Trigonal Cr3NiSi4 from first principles

Cr3NiSi4 was derived from Fe3NiSi4 (R3; itself a constructed crystal) by replacing Fe by Cr.

Method
The geometry is from PBEsol (VASP, 500 eV cutoff) under symmetry constraints. Single-point runs followed with r2SCAN (GPAW) and rMS-RPBEl (VASP). Values from the machine-learned potential SevenNet-0 follow a separate relaxation.

Computing times, on virtual CPUs of a shared Intel Xeon server
Method | k-points | One run
PBEsol (VASP) | 9×9×9 | not given
r2SCAN (GPAW) | 9×9×9 | 3.4 min on 8 CPUs
rMS-RPBEl (VASP) | 9×9×9 | not given
SevenNet-0 | n/a | under 1 s on 1 CPU
One run is the wall time to compute the 8-atom cell from scratch, at fixed geometry with those k-points, plus any analysis of its bands, orbitals and charges, which differs between methods.

The properties listed below are for a state with no moment on Cr or Ni. rMS-RPBEl is a regularised meta-GGA “made simple”, meant for molecules on metals. The density of states is a broadened average over interpolated bands, and can be 20% or more from the value at the Fermi level itself.

Structure
The crystal is trigonal (R3). Its primitive cell in fractional coordinates:
a, b, c = 4.525, 4.525, 4.525 Å; α, β, γ = 90.71°, 90.71°, 90.71°
Si 0.2307 0.2307 0.2307
Si 0.5302 0.7224 0.0406
Si 0.0406 0.5302 0.7224
Si 0.7224 0.0406 0.5302
Cr 0.018 0.7453 0.2411
Cr 0.2411 0.018 0.7453
Cr 0.7453 0.2411 0.018
Ni 0.5236 0.5236 0.5236

Properties
Property | Method and value
Formation energy (eV/atom) | PBEsol gives −0.413, SevenNet-0 gives −0.405
Volume per atom (Å³) | PBEsol gives 11.58, SevenNet-0 gives 11.97
Bulk modulus (GPa) | SevenNet-0 gives 160
Density of states at E_F (states/eV per atom) | PBEsol gives 0.76, r2SCAN gives 0.67, rMS-RPBEl gives 0.68

It has no band gap in PBEsol, and the states at the Fermi level are mainly Cr d.

Stability
At 0 K, SevenNet-0 finds no imaginary vibration in a supercell of 64 atoms.